Relaxed structures from a DFT study of InCl3 adsorbed on bare CoSi2(111), ending in a Si-Co-Si trilayer

They can include metastable forms and reference structures, such as a clean host or a free molecule. Learned potentials proposed many of the starting structures, and made any amorphous part.

A slab (Cl3Co27InSi54), relaxed in r2SCAN+rVV10 with the first 27 atoms held:
85
Lattice="11.2586 0 0 -5.6293 9.7502 0 0 0 29" pbc="T T F"
Si 0 0 5
Si 3.753 0 5
Si 7.506 0 5
Si -1.876 3.25 5
Si 1.876 3.25 5
Si 5.629 3.25 5
Si -3.753 6.5 5
Si 0 6.5 5
Si 3.753 6.5 5
Co 0 2.167 5.766
Co 3.753 2.167 5.766
Co 7.506 2.167 5.766
Co -1.876 5.417 5.766
Co 1.876 5.417 5.766
Co 5.629 5.417 5.766
Co -3.753 8.667 5.766
Co 0 8.667 5.766
Co 3.753 8.667 5.766
Si 1.876 1.083 6.532
Si 5.629 1.083 6.532
Si 9.382 1.083 6.532
Si 0 4.333 6.532
Si 3.753 4.333 6.532
Si 7.506 4.333 6.532
Si -1.876 7.583 6.532
Si 1.876 7.583 6.532
Si 5.629 7.583 6.532
Si -0.008 2.158 8.029
Si 3.741 2.159 8.049
Si 7.518 2.161 8.038
Si -1.861 5.401 8.038
Si 1.867 5.404 8.049
Si 5.635 5.415 8.048
Si -3.754 8.682 8.038
Si -0.008 8.659 8.041
Si 3.758 8.674 8.038
Co 5.629 1.074 8.843
Co 9.381 1.076 8.843
Co 7.522 4.33 8.835
Co -1.882 7.574 8.821
Co 1.872 7.581 8.841
Co 5.64 7.59 8.834
Co 1.868 1.097 8.854
Co 0.012 4.31 8.855
Co 3.746 4.324 8.884
Si 5.645 3.239 9.537
Si 3.755 6.513 9.533
Si -0.001 0.003 9.635
Si -1.869 3.238 9.636
Si -3.748 6.496 9.613
Si -0.003 6.488 9.573
Si -1.884 9.744 9.574
Si 1.882 9.748 9.622
Si 1.876 3.243 9.68
Si 1.856 1.082 11.146
Si 5.639 1.059 11.146
Si 9.37 1.066 11.119
Si -0.003 4.301 11.148
Si 7.54 4.336 11.119
Si -1.886 7.568 11.104
Si 1.869 7.587 11.144
Si 5.66 7.597 11.118
Si 3.723 4.304 11.208
Co 5.644 3.246 11.798
Co -0.012 6.479 11.844
Co 3.766 6.5 11.793
Co -1.892 9.737 11.846
Co 9.381 3.242 11.942
Co -3.738 6.5 11.917
Co 1.867 9.734 11.934
Co 5.629 9.739 11.94
Co 1.865 3.234 12.05
Si 7.519 2.158 12.537
Si 5.652 5.422 12.457
Si -0.024 8.646 12.523
Si 3.759 8.671 12.534
Si -0.074 2.115 12.568
Si 3.804 2.127 12.563
Si -1.878 5.412 12.563
Si 1.876 5.47 12.559
Si -3.752 8.658 12.564
In 1.642 3.106 14.544
Cl 2.082 5.769 14.747
Cl 4.166 2.162 14.753
Cl 0.995 2.734 16.729

A slab (Cl3Co27InSi54), relaxed in r2SCAN+rVV10 with the first 27 atoms held:
85
Lattice="11.2586 0 0 -5.6293 9.7502 0 0 0 29" pbc="T T F"
Si 0 0 5
Si 3.753 0 5
Si 7.506 0 5
Si -1.876 3.25 5
Si 1.876 3.25 5
Si 5.629 3.25 5
Si -3.753 6.5 5
Si 0 6.5 5
Si 3.753 6.5 5
Co 0 2.167 5.766
Co 3.753 2.167 5.766
Co 7.506 2.167 5.766
Co -1.876 5.417 5.766
Co 1.876 5.417 5.766
Co 5.629 5.417 5.766
Co -3.753 8.667 5.766
Co 0 8.667 5.766
Co 3.753 8.667 5.766
Si 1.876 1.083 6.532
Si 5.629 1.083 6.532
Si 9.382 1.083 6.532
Si 0 4.333 6.532
Si 3.753 4.333 6.532
Si 7.506 4.333 6.532
Si -1.876 7.583 6.532
Si 1.876 7.583 6.532
Si 5.629 7.583 6.532
Si -0.011 2.152 8.038
Si 3.754 2.166 8.048
Si 7.519 2.155 8.05
Si -1.863 5.409 8.041
Si 1.883 5.433 8.038
Si 5.63 5.425 8.038
Si -3.76 8.662 8.038
Si 0.017 8.66 8.05
Si 3.765 8.659 8.028
Co 1.869 1.081 8.834
Co 0.014 4.325 8.822
Co 3.75 4.341 8.834
Co 7.518 4.331 8.842
Co -1.869 7.574 8.842
Co 5.638 7.578 8.843
Co 5.644 1.075 8.887
Co 9.377 1.062 8.855
Co 1.892 7.598 8.855
Si 5.635 3.263 9.534
Si -1.885 9.738 9.534
Si -1.865 3.239 9.577
Si 1.88 3.247 9.614
Si -3.749 6.498 9.621
Si 0.015 6.496 9.577
Si 3.762 6.503 9.634
Si 5.631 9.74 9.634
Si 1.887 9.744 9.681
Si 1.856 1.088 11.117
Si 9.399 1.054 11.147
Si 0.024 4.319 11.106
Si 3.739 4.348 11.117
Si 7.529 4.339 11.144
Si -1.87 7.559 11.144
Si 1.91 7.583 11.147
Si 5.657 7.567 11.119
Si 5.677 1.056 11.211
Co -1.853 3.232 11.849
Co 5.63 3.252 11.795
Co 0.027 6.488 11.85
Co -1.878 9.748 11.794
Co 1.874 3.251 11.917
Co -3.73 6.486 11.934
Co 3.765 6.491 11.938
Co -5.615 9.744 11.938
Co 1.901 9.736 12.051
Si 3.739 2.174 12.456
Si -1.843 5.397 12.527
Si 5.633 5.424 12.535
Si -3.758 8.66 12.534
Si 0.01 2.163 12.564
Si 7.519 2.221 12.562
Si 1.884 5.409 12.564
Si -0.041 8.628 12.563
Si 3.837 8.618 12.565
In 2.123 9.607 14.546
Cl 7.301 2.516 14.752
Cl -0.406 8.674 14.752
Cl 2.785 9.226 16.725

A slab (Cl3Co27InSi54), relaxed in r2SCAN+rVV10 with the first 27 atoms held:
85
Lattice="11.2586 0 0 -5.6293 9.7502 0 0 0 29" pbc="T T F"
Si 0 0 5
Si 3.753 0 5
Si 7.506 0 5
Si -1.876 3.25 5
Si 1.876 3.25 5
Si 5.629 3.25 5
Si -3.753 6.5 5
Si 0 6.5 5
Si 3.753 6.5 5
Co 0 2.167 5.766
Co 3.753 2.167 5.766
Co 7.506 2.167 5.766
Co -1.876 5.417 5.766
Co 1.876 5.417 5.766
Co 5.629 5.417 5.766
Co -3.753 8.667 5.766
Co 0 8.667 5.766
Co 3.753 8.667 5.766
Si 1.876 1.083 6.532
Si 5.629 1.083 6.532
Si 9.382 1.083 6.532
Si 0 4.333 6.532
Si 3.753 4.333 6.532
Si 7.506 4.333 6.532
Si -1.876 7.583 6.532
Si 1.876 7.583 6.532
Si 5.629 7.583 6.532
Si 0.003 2.183 8.046
Si 3.771 2.178 8.04
Si 7.502 2.164 8.027
Si -1.858 5.415 8.042
Si 1.887 5.422 8.032
Si 5.617 5.403 8.033
Si -3.744 8.668 8.043
Si 0.014 8.67 8.04
Si 3.729 8.655 8.039
Co 1.883 1.089 8.85
Co 5.65 1.09 8.838
Co 9.37 1.08 8.821
Co 7.51 4.323 8.83
Co 5.618 7.575 8.837
Co 0.017 4.344 8.87
Co 3.757 4.336 8.853
Co -1.865 7.578 8.884
Co 1.872 7.576 8.858
Si -1.871 3.249 9.548
Si 7.498 6.484 9.49
Si 5.623 9.749 9.508
Si 3.772 0.012 9.567
Si 1.894 3.26 9.645
Si 5.633 3.251 9.628
Si 3.747 6.494 9.648
Si 1.879 9.741 9.636
Si 0.015 6.497 9.663
Si 5.673 1.12 11.114
Si 9.372 1.077 11.102
Si 3.781 4.332 11.134
Si 7.514 4.308 11.122
Si 1.889 7.582 11.139
Si 5.62 7.586 11.14
Si 1.917 1.11 11.159
Si 0.047 4.356 11.168
Si -1.814 7.602 11.204
Co -3.734 6.504 11.725
Co 0.011 0.017 11.762
Co 3.794 0.034 11.831
Co -1.854 3.239 11.815
Co 7.531 0.002 11.949
Co 5.662 3.264 11.945
Co 1.906 3.256 11.961
Co 0.03 6.5 12.01
Co 3.767 6.514 11.967
Si 0.011 2.165 12.477
Si -1.902 5.391 12.511
Si 5.651 5.426 12.513
Si -3.738 8.683 12.499
Si 3.784 8.69 12.517
Si 3.791 2.18 12.573
Si 7.529 2.17 12.556
Si 1.952 5.386 12.608
Si 0.013 8.754 12.553
In 0.279 6.716 14.474
Cl -3.802 8.596 14.581
Cl -2.092 5.313 14.695
Cl 0.728 7.001 16.713

A slab (Cl3Co27InSi54), relaxed in r2SCAN+rVV10 with the first 27 atoms held:
85
Lattice="11.2586 0 0 -5.6293 9.7502 0 0 0 29" pbc="T T F"
Si 0 0 5
Si 3.753 0 5
Si 7.506 0 5
Si -1.876 3.25 5
Si 1.876 3.25 5
Si 5.629 3.25 5
Si -3.753 6.5 5
Si 0 6.5 5
Si 3.753 6.5 5
Co 0 2.167 5.766
Co 3.753 2.167 5.766
Co 7.506 2.167 5.766
Co -1.876 5.417 5.766
Co 1.876 5.417 5.766
Co 5.629 5.417 5.766
Co -3.753 8.667 5.766
Co 0 8.667 5.766
Co 3.753 8.667 5.766
Si 1.876 1.083 6.532
Si 5.629 1.083 6.532
Si 9.382 1.083 6.532
Si 0 4.333 6.532
Si 3.753 4.333 6.532
Si 7.506 4.333 6.532
Si -1.876 7.583 6.532
Si 1.876 7.583 6.532
Si 5.629 7.583 6.532
Si 0.006 2.171 8.043
Si 3.771 2.184 8.036
Si 7.495 2.174 8.035
Si -1.881 5.419 8.029
Si 1.881 5.432 8.039
Si 5.64 5.415 8.031
Si -3.747 8.629 8.047
Si 0.006 8.655 8.037
Si 3.752 8.652 8.046
Co 1.902 1.071 8.823
Co 5.62 1.085 8.832
Co 9.385 1.083 8.816
Co 7.507 4.335 8.838
Co 0.001 4.346 8.857
Co 3.762 4.359 8.87
Co -1.865 7.567 8.854
Co 1.888 7.572 8.882
Co 5.622 7.558 8.863
Si 1.883 3.253 9.497
Si 7.504 0.004 9.585
Si 5.636 3.25 9.627
Si -1.879 3.258 9.611
Si -3.745 6.494 9.65
Si -5.624 9.741 9.552
Si -1.86 9.73 9.637
Si 0.011 6.502 9.659
Si 3.752 6.499 9.705
Si 1.907 1.023 11.11
Si 5.638 1.089 11.108
Si 9.38 1.137 11.089
Si 7.505 4.319 11.114
Si -1.858 7.561 11.136
Si -0.011 4.355 11.156
Si 3.78 4.356 11.174
Si 1.889 7.595 11.173
Si 5.621 7.568 11.152
Co 1.887 3.201 11.742
Co -0.001 0.004 11.827
Co 7.528 0.03 11.863
Co 5.63 3.241 11.935
Co -1.873 3.265 11.918
Co -3.752 6.511 11.959
Co 0.031 6.509 12.009
Co -1.865 9.717 11.952
Co 3.749 6.482 12.077
Si -0.008 2.146 12.463
Si 3.766 2.134 12.507
Si -3.771 8.68 12.549
Si 3.763 8.78 12.519
Si 7.515 2.171 12.579
Si 1.869 5.297 12.57
Si -1.939 5.379 12.593
Si 5.707 5.36 12.57
Si 0.047 8.751 12.569
Cl 3.78 7.499 14.254
In -0.323 6.667 14.464
Cl 1.757 4.86 14.735
Cl -0.784 7.015 16.694

A slab (Cl3Co27InSi54), relaxed in rev-vdW-DF2 with the first 27 atoms held:
85
Lattice="11.3464 0 0 -5.6732 9.8263 0 0 0 29.2262" pbc="T T F"
Si 0 0 5.039
Si 3.782 0 5.039
Si 7.564 0 5.039
Si -1.891 3.275 5.039
Si 1.891 3.275 5.039
Si 5.673 3.275 5.039
Si -3.782 6.551 5.039
Si 0 6.551 5.039
Si 3.782 6.551 5.039
Co 0 2.184 5.811
Co 3.782 2.184 5.811
Co 7.565 2.184 5.811
Co -1.891 5.459 5.811
Co 1.891 5.459 5.811
Co 5.673 5.459 5.811
Co -3.782 8.735 5.811
Co 0 8.735 5.811
Co 3.782 8.735 5.811
Si 1.891 1.091 6.583
Si 5.673 1.091 6.583
Si 9.455 1.091 6.583
Si 0 4.367 6.583
Si 3.782 4.367 6.583
Si 7.564 4.367 6.583
Si -1.891 7.642 6.583
Si 1.891 7.642 6.583
Si 5.673 7.642 6.583
Si -0.016 2.168 8.1
Si 3.783 2.183 8.111
Si 7.579 2.172 8.113
Si -1.875 5.45 8.101
Si 1.896 5.48 8.1
Si 5.673 5.467 8.1
Si -3.789 8.731 8.1
Si 0.017 8.727 8.113
Si 3.796 8.726 8.09
Co 1.88 1.093 8.904
Co 9.447 1.066 8.931
Co 0.016 4.358 8.891
Co 3.776 4.376 8.904
Co 7.578 4.367 8.91
Co -1.884 7.631 8.91
Co 5.684 7.636 8.915
Co 1.909 7.662 8.931
Co 5.691 1.081 8.959
Si 5.678 3.29 9.61
Si -1.901 9.814 9.61
Si -1.879 3.265 9.659
Si 1.894 3.273 9.703
Si -3.777 6.548 9.707
Si 0.015 6.545 9.659
Si 3.793 6.554 9.719
Si 5.676 9.815 9.718
Si 1.9 9.82 9.779
Si 1.869 1.099 11.209
Si 9.469 1.06 11.245
Si 0.022 4.354 11.196
Si 3.765 4.382 11.209
Si 7.588 4.377 11.229
Si -1.888 7.617 11.229
Si 1.926 7.646 11.245
Si 5.706 7.624 11.21
Si 5.719 1.065 11.301
Co 3.778 -0.001 11.884
Co -1.87 3.256 11.947
Co 5.672 3.279 11.884
Co 0.027 6.542 11.946
Co 1.887 3.278 12.026
Co -3.759 6.537 12.041
Co 3.795 6.541 12.039
Co -5.659 9.82 12.039
Co 1.909 9.816 12.18
Si 3.769 2.191 12.591
Si 0.007 2.183 12.699
Si 7.57 2.253 12.684
Si -1.859 5.44 12.667
Si 1.896 5.453 12.699
Si 5.678 5.465 12.673
Si -3.785 8.727 12.673
Si -0.058 8.694 12.684
Si 3.874 8.681 12.688
In 2.134 9.685 14.691
Cl 7.354 2.573 14.885
Cl -0.442 8.721 14.885
Cl 2.791 9.306 16.894

A slab (Cl3Co27InSi54), relaxed in vdW-DF2 with the first 27 atoms held:
85
Lattice="11.6053 0 0 -5.8027 10.0505 0 0 0 29.8932" pbc="T T F"
Si 0 0 5.154
Si 3.869 0 5.154
Si 7.737 0 5.154
Si -1.934 3.35 5.154
Si 1.934 3.35 5.154
Si 5.802 3.35 5.154
Si -3.869 6.7 5.154
Si 0 6.7 5.154
Si 3.869 6.7 5.154
Co 0 2.234 5.944
Co 3.869 2.234 5.944
Co 7.737 2.234 5.944
Co -1.934 5.584 5.944
Co 1.934 5.584 5.944
Co 5.802 5.584 5.944
Co -3.869 8.934 5.944
Co 0 8.934 5.944
Co 3.869 8.934 5.944
Si 1.934 1.116 6.733
Si 5.802 1.116 6.733
Si 9.671 1.116 6.733
Si 0 4.466 6.733
Si 3.869 4.466 6.733
Si 7.737 4.466 6.733
Si -1.934 7.817 6.733
Si 1.934 7.817 6.733
Si 5.802 7.817 6.733
Si -0.026 2.21 8.279
Si 3.874 2.23 8.296
Si 7.756 2.22 8.3
Si -1.901 5.564 8.281
Si 1.942 5.617 8.28
Si 5.804 5.588 8.28
Si -3.873 8.93 8.279
Si 0.02 8.923 8.3
Si 3.894 8.919 8.266
Co 1.917 1.123 9.104
Co 0.031 4.449 9.091
Co 3.856 4.478 9.105
Co 7.762 4.467 9.11
Co -1.923 7.794 9.109
Co 5.821 7.806 9.119
Co 5.824 1.103 9.205
Co 9.657 1.077 9.151
Co 1.961 7.849 9.151
Si 5.812 3.383 9.797
Si -1.96 10.025 9.795
Si -1.912 3.34 9.873
Si 1.943 3.345 9.946
Si -3.856 6.693 9.933
Si 0.019 6.687 9.872
Si 3.886 6.7 9.951
Si -5.793 10.035 9.951
Si 1.947 10.044 10.056
Si 1.925 1.123 11.47
Si 9.7 1.06 11.525
Si 0.038 4.447 11.459
Si 3.861 4.474 11.47
Si 7.78 4.479 11.494
Si -1.922 7.778 11.493
Si 2 7.823 11.525
Si 5.859 7.786 11.466
Si 5.89 1.07 11.631
Co 5.815 3.343 12.114
Co -1.92 10.048 12.11
Co -1.896 3.314 12.203
Co 0.052 6.689 12.202
Co 1.941 3.348 12.321
Co -3.825 6.678 12.317
Co 3.905 6.68 12.321
Co -5.766 10.032 12.321
Co 1.979 10.027 12.544
Si 3.862 2.238 12.891
Si 0.024 2.224 13.014
Si 7.754 2.321 12.986
Si -1.885 5.557 12.976
Si 1.956 5.569 13.014
Si 5.828 5.582 12.979
Si -3.853 8.915 12.978
Si -0.067 8.878 12.985
Si 4.003 8.858 13.006
In 2.223 9.885 15.144
Cl 7.533 2.713 15.209
Cl -0.519 8.877 15.207
Cl 2.77 9.562 17.449

A slab (Cl3Co27InSi54), relaxed in rev-vdW-DF2 with the first 27 atoms held:
85
Lattice="11.3464 0 0 -5.6732 9.8263 0 0 0 29.2262" pbc="T T F"
Si 0 0 5.039
Si 3.782 0 5.039
Si 7.564 0 5.039
Si -1.891 3.275 5.039
Si 1.891 3.275 5.039
Si 5.673 3.275 5.039
Si -3.782 6.551 5.039
Si 0 6.551 5.039
Si 3.782 6.551 5.039
Co 0 2.184 5.811
Co 3.782 2.184 5.811
Co 7.565 2.184 5.811
Co -1.891 5.459 5.811
Co 1.891 5.459 5.811
Co 5.673 5.459 5.811
Co -3.782 8.735 5.811
Co 0 8.735 5.811
Co 3.782 8.735 5.811
Si 1.891 1.091 6.583
Si 5.673 1.091 6.583
Si 9.455 1.091 6.583
Si 0 4.367 6.583
Si 3.782 4.367 6.583
Si 7.564 4.367 6.583
Si -1.891 7.642 6.583
Si 1.891 7.642 6.583
Si 5.673 7.642 6.583
Si 0.007 2.189 8.105
Si 3.8 2.201 8.098
Si 7.553 2.191 8.096
Si -1.896 5.461 8.092
Si 1.896 5.476 8.104
Si 5.684 5.46 8.091
Si -3.776 8.693 8.11
Si 0.006 8.724 8.102
Si 3.781 8.723 8.109
Co 1.917 1.074 8.889
Co 5.664 1.094 8.903
Co 9.458 1.095 8.884
Co 0.001 4.384 8.93
Co 3.794 4.396 8.94
Co 7.564 4.369 8.909
Co -1.876 7.623 8.931
Co 5.664 7.618 8.935
Co 1.902 7.635 8.958
Si 1.899 3.276 9.576
Si -5.669 9.818 9.645
Si 7.565 0.008 9.674
Si -1.894 3.285 9.693
Si 5.68 3.276 9.712
Si -3.776 6.544 9.734
Si -1.874 9.805 9.72
Si 0.014 6.552 9.752
Si 3.781 6.55 9.792
Si 1.919 1.025 11.194
Si 5.683 1.1 11.199
Si 9.457 1.151 11.172
Si 7.559 4.35 11.202
Si -1.867 7.615 11.237
Si 5.66 7.626 11.246
Si -0.009 4.388 11.251
Si 3.81 4.384 11.26
Si 1.906 7.657 11.271
Co 1.9 3.217 11.835
Co 11.343 0.003 11.94
Co 7.591 0.032 11.972
Co -1.888 3.293 12.018
Co 5.673 3.263 12.041
Co -3.783 6.563 12.058
Co 0.042 6.559 12.13
Co -1.879 9.79 12.051
Co 3.772 6.525 12.174
Si 3.79 2.147 12.642
Si -0.01 2.161 12.605
Si 7.576 2.189 12.716
Si 1.89 5.32 12.689
Si -1.962 5.418 12.715
Si 5.75 5.402 12.702
Si -3.803 8.751 12.685
Si 0.049 8.833 12.694
Si 3.794 8.854 12.653
Cl 3.807 7.525 14.383
In -0.308 6.717 14.61
Cl 1.787 4.861 14.867
Cl -0.795 7.055 16.861

A slab (Cl3Co27InSi54), relaxed in vdW-DF2 with the first 27 atoms held:
85
Lattice="11.6053 0 0 -5.8027 10.0505 0 0 0 29.8932" pbc="T T F"
Si 0 0 5.154
Si 3.869 0 5.154
Si 7.737 0 5.154
Si -1.934 3.35 5.154
Si 1.934 3.35 5.154
Si 5.802 3.35 5.154
Si -3.869 6.7 5.154
Si 0 6.7 5.154
Si 3.869 6.7 5.154
Co 0 2.234 5.944
Co 3.869 2.234 5.944
Co 7.737 2.234 5.944
Co -1.934 5.584 5.944
Co 1.934 5.584 5.944
Co 5.802 5.584 5.944
Co -3.869 8.934 5.944
Co 0 8.934 5.944
Co 3.869 8.934 5.944
Si 1.934 1.116 6.733
Si 5.802 1.116 6.733
Si 9.671 1.116 6.733
Si 0 4.466 6.733
Si 3.869 4.466 6.733
Si 7.737 4.466 6.733
Si -1.934 7.817 6.733
Si 1.934 7.817 6.733
Si 5.802 7.817 6.733
Si 3.873 2.226 8.263
Si 7.718 2.245 8.282
Si 0.01 2.251 8.295
Si -1.942 5.589 8.275
Si 1.921 5.576 8.293
Si 5.821 5.567 8.274
Si -3.827 8.92 8.286
Si -0.008 8.942 8.287
Si 3.867 8.936 8.296
Co 1.963 1.106 9.087
Co 5.782 1.13 9.109
Co 9.674 1.13 9.123
Co 3.877 4.445 9.099
Co 7.739 4.468 9.131
Co 5.834 7.807 9.107
Co -0.013 4.482 9.166
Co -1.908 7.804 9.152
Co 1.929 7.808 9.183
Si 3.895 6.675 9.742
Si 1.945 3.34 9.835
Si -5.784 10.049 9.794
Si 7.723 0.021 9.856
Si 5.809 3.351 9.942
Si 9.657 3.362 9.966
Si -3.847 6.694 9.966
Si -0.003 6.693 10.015
Si -1.928 10.042 9.953
Si 1.958 1.104 11.449
Si 5.765 1.167 11.459
Si 9.642 1.158 11.519
Si 3.877 4.433 11.474
Si -0.049 4.49 11.547
Si 7.708 4.463 11.484
Si -1.921 7.807 11.517
Si 5.84 7.817 11.498
Si 1.858 7.837 11.6
Co 3.857 6.715 12.035
Co -0.008 0.02 12.112
Co 7.704 0.042 12.18
Co 1.911 3.333 12.158
Co 3.85 -0.001 12.329
Co 5.774 3.368 12.33
Co 9.639 3.361 12.351
Co -3.871 6.716 12.352
Co -0.018 6.687 12.462
Si -0.016 2.228 12.929
Si 1.997 5.543 12.913
Si 3.859 8.955 12.893
Si 3.845 2.238 12.999
Si 7.699 2.246 13.029
Si 5.78 5.601 12.957
Si -3.912 8.965 12.959
Si 0.001 9.066 12.996
Si -2.037 5.535 13.061
In -0.272 6.946 15.047
Cl 3.897 8.87 15.03
Cl 2.283 5.417 15.132
Cl -0.706 7.215 17.382
